Relaxed structures: Cmcm SnSe(010) on P63/mmc SrIn2P2(0001)

5 cells of SnSe(010) on 6 of SrIn2P2(0001), with [100] along [11-20]; the film is strained by +0.9% and −3.5% in the plane and +0.7% along its normal. The learned potential PET-MAD placed the film on the substrate, for up to three pairs of terminations. DFT then relaxed up to 6 Å on each side of the interface, with the rest of the substrate held and the rest of the film rigid, and the same atoms of each slab alone.

The interface (36 In, 36 P, 40 Se, 40 Sn and 18 Sr atoms), relaxed in r2SCAN+rVV10:
170
Lattice="4.1076 0 0 0 21.3436 0 0 0 61.44" pbc="T T F"
In 2.053 1.188 6.739
In 0 4.745 6.739
In 2.053 8.302 6.739
In 0 11.859 6.739
In 2.053 15.417 6.739
In 0 18.974 6.739
P 0 2.374 7.952
P 2.054 5.932 7.952
P 0 9.489 7.952
P 2.054 13.046 7.952
P 0 16.604 7.952
P 2.054 20.161 7.952
Sr 0 0.002 9.879
Sr 2.054 3.559 9.879
Sr 0 7.116 9.879
Sr 2.054 10.674 9.879
Sr 0 14.231 9.879
Sr 2.054 17.788 9.879
P 2.054 1.186 11.862
P 0 4.743 11.862
P 2.054 8.3 11.862
P 0 11.858 11.862
P 2.054 15.415 11.862
P 0 18.972 11.862
In 0 2.372 12.996
In 2.054 5.929 12.996
In 0 9.486 12.996
In 2.054 13.043 12.996
In 0 16.601 12.996
In 2.054 20.158 12.996
In 0 2.372 15.775
In 2.054 5.929 15.775
In 0 9.486 15.775
In 2.054 13.043 15.775
In 0 16.601 15.775
In 2.054 20.158 15.775
P 2.054 1.186 16.91
P 0 4.743 16.91
P 2.054 8.3 16.91
P 0 11.858 16.91
P 2.054 15.415 16.91
P 0 18.972 16.91
Sr 0 0 18.856
Sr 2.054 3.557 18.856
Sr 0 7.114 18.856
Sr 2.054 10.672 18.856
Sr 0 14.229 18.856
Sr 2.054 17.786 18.856
P 0 2.372 20.802
P 2.054 5.929 20.802
P 0 9.486 20.802
P 2.054 13.043 20.802
P 0 16.601 20.802
P 2.054 20.158 20.802
In 2.054 1.186 21.936
In 0 4.743 21.936
In 2.054 8.3 21.936
In 0 11.858 21.936
In 2.054 15.415 21.936
In 0 18.972 21.936
In 2.054 1.186 24.715
In 0 4.743 24.715
In 2.054 8.3 24.715
In 0 11.858 24.715
In 2.054 15.415 24.715
In 0 18.972 24.715
P 0 2.372 25.85
P 2.054 5.929 25.85
P 0 9.486 25.85
P 2.054 13.043 25.85
P 0 16.601 25.85
P 2.054 20.158 25.85
Sr 0 0.008 27.734
Sr 2.054 3.609 27.777
Sr 0.001 7.1 27.8
Sr 2.054 10.64 27.772
Sr 0 14.241 27.809
Sr 2.054 17.766 27.865
P 2.053 1.223 29.678
P 2.055 8.272 29.663
P 0 11.812 29.72
P 0.001 4.753 29.762
P 2.054 15.406 29.844
P 0 19.02 29.845
In 4.105 2.416 30.741
In 2.054 12.977 30.745
In 2.054 20.263 30.804
In 0.002 9.369 30.871
In 2.059 5.973 31.051
In 0 16.541 31.159
Se 2.051 12.436 33.353
Se 2.057 20.86 33.4
Sn 0.019 1.55 33.502
Sn 0.045 5.873 33.531
Sn 0.007 10.014 33.719
Sn 0.001 14.429 33.652
Sn 0.001 18.378 33.682
Se 2.053 3.596 33.948
Se 2.053 8.092 34.149
Se 2.053 16.596 34.294
Se 4.106 1.377 36.183
Se 0 14.291 36.417
Se 0.004 5.784 36.486
Se 4.106 18.743 36.566
Sn 2.052 3.377 36.662
Se 0.001 10.245 36.703
Sn 2.058 7.657 36.886
Sn 2.054 16.15 36.973
Sn 2.051 20.451 37.229
Sn 2.055 11.908 37.37
Sn 2.054 1.658 39.929
Sn 2.054 5.926 39.929
Sn 2.054 10.195 39.929
Sn 2.054 14.464 39.929
Sn 2.054 18.733 39.929
Se 0.001 3.793 40.207
Se 0.001 8.062 40.207
Se 0.001 12.331 40.207
Se 0.001 16.6 40.207
Se 0.001 20.868 40.207
Se 2.054 1.659 42.653
Se 2.054 5.928 42.653
Se 2.054 10.197 42.653
Se 2.054 14.465 42.653
Se 2.054 18.734 42.653
Sn 4.106 3.792 42.929
Sn 4.106 8.06 42.929
Sn 4.106 12.329 42.929
Sn 4.106 16.598 42.929
Sn 4.106 20.866 42.929
Sn 0 1.658 45.84
Sn 0 5.926 45.84
Sn 0 10.195 45.84
Sn 0 14.464 45.84
Sn 0 18.733 45.84
Se 2.055 3.793 46.117
Se 2.055 8.062 46.117
Se 2.055 12.331 46.117
Se 2.055 16.6 46.117
Se 2.055 20.868 46.117
Se 0.001 1.659 48.563
Se 0.001 5.928 48.563
Se 0.001 10.197 48.563
Se 0.001 14.465 48.563
Se 0.001 18.734 48.563
Sn 2.052 3.792 48.839
Sn 2.052 8.06 48.839
Sn 2.052 12.329 48.839
Sn 2.052 16.598 48.839
Sn 2.052 20.866 48.839
Sn 2.007 1.628 51.795
Sn 2.007 5.897 51.795
Sn 2.007 10.166 51.795
Sn 2.007 14.434 51.795
Sn 2.007 18.703 51.795
Se 4.091 3.792 52.053
Se 4.091 8.06 52.053
Se 4.091 12.329 52.053
Se 4.091 16.598 52.053
Se 4.091 20.866 52.053
Se 2.042 1.655 54.502
Se 2.042 5.923 54.502
Se 2.042 10.192 54.502
Se 2.042 14.461 54.502
Se 2.042 18.73 54.502
Sn 4.086 3.778 54.766
Sn 4.086 8.046 54.766
Sn 4.086 12.315 54.766
Sn 4.086 16.584 54.766
Sn 4.086 20.853 54.766

The strained slab of Cmcm SnSe(010) alone (40 Se and 40 Sn atoms), relaxed in r2SCAN+rVV10:
80
Lattice="4.1076 0 0 0 21.3436 0 0 0 34.56" pbc="T T F"
Sn 0.005 1.247 6.879
Sn 0.004 5.515 6.879
Sn 0.004 9.783 6.878
Sn 0.004 14.052 6.879
Sn 0.005 18.32 6.88
Se 2.059 3.579 7.198
Se 2.059 7.847 7.197
Se 2.059 12.115 7.196
Se 2.059 16.384 7.196
Se 2.059 20.653 7.196
Se 0.004 1.449 9.579
Se 0.004 5.717 9.579
Se 0.004 9.986 9.578
Se 0.004 14.255 9.58
Se 0.004 18.524 9.579
Sn 2.058 3.396 9.903
Sn 2.058 7.664 9.902
Sn 2.058 11.932 9.901
Sn 2.058 16.202 9.901
Sn 2.058 20.471 9.901
Sn 2.064 1.642 12.855
Sn 2.064 5.91 12.855
Sn 2.064 10.179 12.855
Sn 2.064 14.448 12.855
Sn 2.064 18.717 12.855
Se 0.011 3.778 13.133
Se 0.011 8.046 13.133
Se 0.011 12.315 13.133
Se 0.011 16.584 13.133
Se 0.011 20.852 13.133
Se 2.065 1.643 15.579
Se 2.065 5.912 15.579
Se 2.065 10.181 15.579
Se 2.065 14.45 15.579
Se 2.065 18.718 15.579
Sn 0.008 3.776 15.855
Sn 0.008 8.044 15.855
Sn 0.008 12.313 15.855
Sn 0.008 16.582 15.855
Sn 0.008 20.851 15.855
Sn 0.011 1.642 18.766
Sn 0.011 5.91 18.766
Sn 0.011 10.179 18.766
Sn 0.011 14.448 18.766
Sn 0.011 18.717 18.766
Se 2.065 3.778 19.043
Se 2.065 8.046 19.043
Se 2.065 12.315 19.043
Se 2.065 16.584 19.043
Se 2.065 20.852 19.043
Se 0.011 1.643 21.489
Se 0.011 5.912 21.489
Se 0.011 10.181 21.489
Se 0.011 14.45 21.489
Se 0.011 18.718 21.489
Sn 2.062 3.776 21.765
Sn 2.062 8.044 21.765
Sn 2.062 12.313 21.765
Sn 2.062 16.582 21.765
Sn 2.062 20.851 21.765
Sn 2.018 1.612 24.72
Sn 2.018 5.881 24.72
Sn 2.018 10.15 24.72
Sn 2.018 14.418 24.72
Sn 2.018 18.687 24.72
Se 4.101 3.776 24.979
Se 4.101 8.044 24.979
Se 4.101 12.313 24.979
Se 4.101 16.582 24.979
Se 4.101 20.851 24.979
Se 2.052 1.639 27.428
Se 2.052 5.907 27.428
Se 2.052 10.176 27.428
Se 2.052 14.445 27.428
Se 2.052 18.714 27.428
Sn 4.096 3.762 27.692
Sn 4.096 8.031 27.692
Sn 4.096 12.299 27.692
Sn 4.096 16.568 27.692
Sn 4.096 20.837 27.692
